Relaxed surfaces of Ga2Al5O12Ir (P-1)

Miller indices refer to the conventional cell with roughly a = 12.0 Å, b = 6.0 Å, c = 5.7 Å, alpha = 90.0°, beta = 103.5°, gamma = 89.9°. A slab's termination, or an adsorbate's site, needn't be the most stable one. Unless it was free, the lattice is the bulk crystal's, which may come from another functional.

A (100) slab with H added as an adsorbate (10 Al, 4 Ga, 1 H, 2 Ir and 24 O atoms, net moment 0.1 μB), relaxed in r2SCAN with the first 26 atoms held:
41
Lattice="5.7018 0 0 0.0047 5.9734 0 0 0 24.2836" pbc="T T F"
O 1.906 2.178 5.98
O 5.141 2.186 5.964
O 1.858 5.181 5.963
O 5.19 5.176 5.952
Al 0.666 0.709 6.207
Al 0.671 3.665 6.232
Al 3.528 2.168 6.77
Ga 3.526 5.191 6.768
O 3.51 3.631 7.744
O 3.56 0.744 7.838
O 0.656 0.748 8.013
O 0.654 3.637 8.063
Al 0.729 2.174 9.028
Ga 0.7 5.194 9.026
Al 3.5 0.711 9.736
Ir 3.529 3.705 9.795
O 2.256 2.08 9.875
O 4.867 2.091 9.928
O 2.298 5.304 9.869
O 4.831 5.292 9.995
O 3.7 0.622 11.789
O 0.532 0.61 11.915
O 0.573 3.834 11.909
O 3.664 3.824 11.856
Ir 5.003 2.209 11.988
Al 5.032 5.203 12.048
Al 2.103 3.757 12.73
Ga 2.132 0.706 12.757
O 2.148 2.286 13.693
O 2.193 5.157 13.814
O 4.942 5.156 13.968
O 5.036 2.227 14.061
Al 4.88 3.706 15.014
Ga 5.132 0.679 15.116
Al 1.899 2.409 15.466
Al 2.163 5.111 15.635
O 1.259 0.764 15.845
O 3.263 3.545 15.793
O 0.793 3.809 15.831
O 3.688 0.014 16.321
H 3.609 0.587 17.098

A (100) slab with H added as an adsorbate (10 Al, 4 Ga, 1 H, 2 Ir and 24 O atoms, net moment 1 μB), relaxed in r2SCAN with the first 26 atoms held:
41
Lattice="5.7018 0 0 0.0047 5.9734 0 0 0 24.2836" pbc="T T F"
O 1.906 2.178 5.98
O 5.141 2.186 5.964
O 1.858 5.181 5.963
O 5.19 5.176 5.952
Al 0.666 0.709 6.207
Al 0.671 3.665 6.232
Al 3.528 2.168 6.77
Ga 3.526 5.191 6.768
O 3.51 3.631 7.744
O 3.56 0.744 7.838
O 0.656 0.748 8.013
O 0.654 3.637 8.063
Al 0.729 2.174 9.028
Ga 0.7 5.194 9.026
Al 3.5 0.711 9.736
Ir 3.529 3.705 9.795
O 2.256 2.08 9.875
O 4.867 2.091 9.928
O 2.298 5.304 9.869
O 4.831 5.292 9.995
O 3.7 0.622 11.789
O 0.532 0.61 11.915
O 0.573 3.834 11.909
O 3.664 3.824 11.856
Ir 5.003 2.209 11.988
Al 5.032 5.203 12.048
Ga 2.13 0.713 12.764
Al 2.101 3.744 12.761
O 2.175 2.275 13.716
O 2.172 5.164 13.788
O 4.97 5.17 13.943
O 5.019 2.284 14.028
Ga 5.002 0.725 15.006
Al 5.001 3.743 15.005
Al 2.159 2.249 15.545
Al 2.162 5.204 15.612
O 0.965 0.747 15.811
O 3.345 0.75 15.825
O 0.917 3.721 15.794
O 3.394 3.714 15.812
H 2.05 5.212 17.625

A (100) slab with H added as an adsorbate (10 Al, 4 Ga, 1 H, 2 Ir and 24 O atoms, net moment 1 μB), relaxed in r2SCAN with the first 26 atoms held:
41
Lattice="5.7018 0 0 0.0047 5.9734 0 0 0 24.2836" pbc="T T F"
O 1.906 2.178 5.98
O 5.141 2.186 5.964
O 1.858 5.181 5.963
O 5.19 5.176 5.952
Al 0.666 0.709 6.207
Al 0.671 3.665 6.232
Al 3.528 2.168 6.77
Ga 3.526 5.191 6.768
O 3.51 3.631 7.744
O 3.56 0.744 7.838
O 0.656 0.748 8.013
O 0.654 3.637 8.063
Al 0.729 2.174 9.028
Ga 0.7 5.194 9.026
Al 3.5 0.711 9.736
Ir 3.529 3.705 9.795
O 2.256 2.08 9.875
O 4.867 2.091 9.928
O 2.298 5.304 9.869
O 4.831 5.292 9.995
O 3.7 0.622 11.789
O 0.532 0.61 11.915
O 0.573 3.834 11.909
O 3.664 3.824 11.856
Ir 5.003 2.209 11.988
Al 5.032 5.203 12.048
Ga 2.13 0.72 12.757
Al 2.101 3.74 12.756
O 2.176 2.277 13.718
O 2.174 5.166 13.77
O 4.972 5.171 13.945
O 5.022 2.283 14.042
Ga 5.005 0.721 15.019
Al 5.005 3.749 15.015
Al 2.159 2.249 15.547
Al 2.164 5.205 15.575
O 0.975 0.736 15.817
O 3.338 0.741 15.828
O 0.928 3.733 15.798
O 3.388 3.725 15.814
H 5.004 5.261 17.452

A (100) slab (10 Al, 4 Ga, 2 Ir and 24 O atoms), relaxed in HSE06+D4 with the first 26 atoms held:
40
Lattice="5.7018 0 0 0.0047 5.9734 0 0 0 24.2836" pbc="T T F"
O 1.906 2.178 5.98
O 5.141 2.186 5.964
O 1.858 5.181 5.963
O 5.19 5.176 5.952
Al 0.666 0.709 6.207
Al 0.671 3.665 6.232
Al 3.528 2.168 6.77
Ga 3.526 5.191 6.768
O 3.51 3.631 7.744
O 3.56 0.744 7.838
O 0.656 0.748 8.013
O 0.654 3.637 8.063
Al 0.729 2.174 9.028
Ga 0.7 5.194 9.026
Al 3.5 0.711 9.736
Ir 3.529 3.705 9.795
O 2.256 2.08 9.875
O 4.867 2.091 9.928
O 2.298 5.304 9.869
O 4.831 5.292 9.995
O 3.7 0.622 11.789
O 0.532 0.61 11.915
O 0.573 3.834 11.909
O 3.664 3.824 11.856
Ir 5.003 2.209 11.988
Al 5.032 5.203 12.048
Ga 2.129 0.719 12.736
Al 2.101 3.741 12.739
O 2.176 2.276 13.69
O 2.176 5.167 13.742
O 4.971 5.171 13.927
O 5.02 2.282 14.018
Ga 5.005 0.723 14.986
Al 5.004 3.745 14.981
Al 2.16 2.249 15.509
Al 2.164 5.205 15.535
O 0.973 0.734 15.779
O 3.34 0.74 15.791
O 0.926 3.735 15.762
O 3.39 3.727 15.779

A (100) slab with H added as an adsorbate (10 Al, 4 Ga, 1 H, 2 Ir and 24 O atoms, net moment 1 μB), relaxed in HSE06+D4 with the first 26 atoms held:
41
Lattice="5.7018 0 0 0.0047 5.9734 0 0 0 24.2836" pbc="T T F"
O 1.906 2.178 5.98
O 5.141 2.186 5.964
O 1.858 5.181 5.963
O 5.19 5.176 5.952
Al 0.666 0.709 6.207
Al 0.671 3.665 6.232
Al 3.528 2.168 6.77
Ga 3.526 5.191 6.768
O 3.51 3.631 7.744
O 3.56 0.744 7.838
O 0.656 0.748 8.013
O 0.654 3.637 8.063
Al 0.729 2.174 9.028
Ga 0.7 5.194 9.026
Al 3.5 0.711 9.736
Ir 3.529 3.705 9.795
O 2.256 2.08 9.875
O 4.867 2.091 9.928
O 2.298 5.304 9.869
O 4.831 5.292 9.995
O 3.7 0.622 11.789
O 0.532 0.61 11.915
O 0.573 3.834 11.909
O 3.664 3.824 11.856
Ir 5.003 2.209 11.988
Al 5.032 5.203 12.048
Ga 2.129 0.677 12.739
Al 2.105 3.749 12.705
O 2.158 2.268 13.62
O 2.187 5.137 13.787
O 5.094 2.249 14.004
O 4.923 5.181 13.966
Al 4.848 3.705 14.963
Ga 5.05 0.71 15.142
Al 1.845 2.399 15.364
Al 2.128 5.083 15.61
O 1.25 0.761 15.734
O 3.227 3.481 15.685
O 0.761 3.793 15.788
O 3.546 5.757 16.529
H 3.416 0.542 17.102
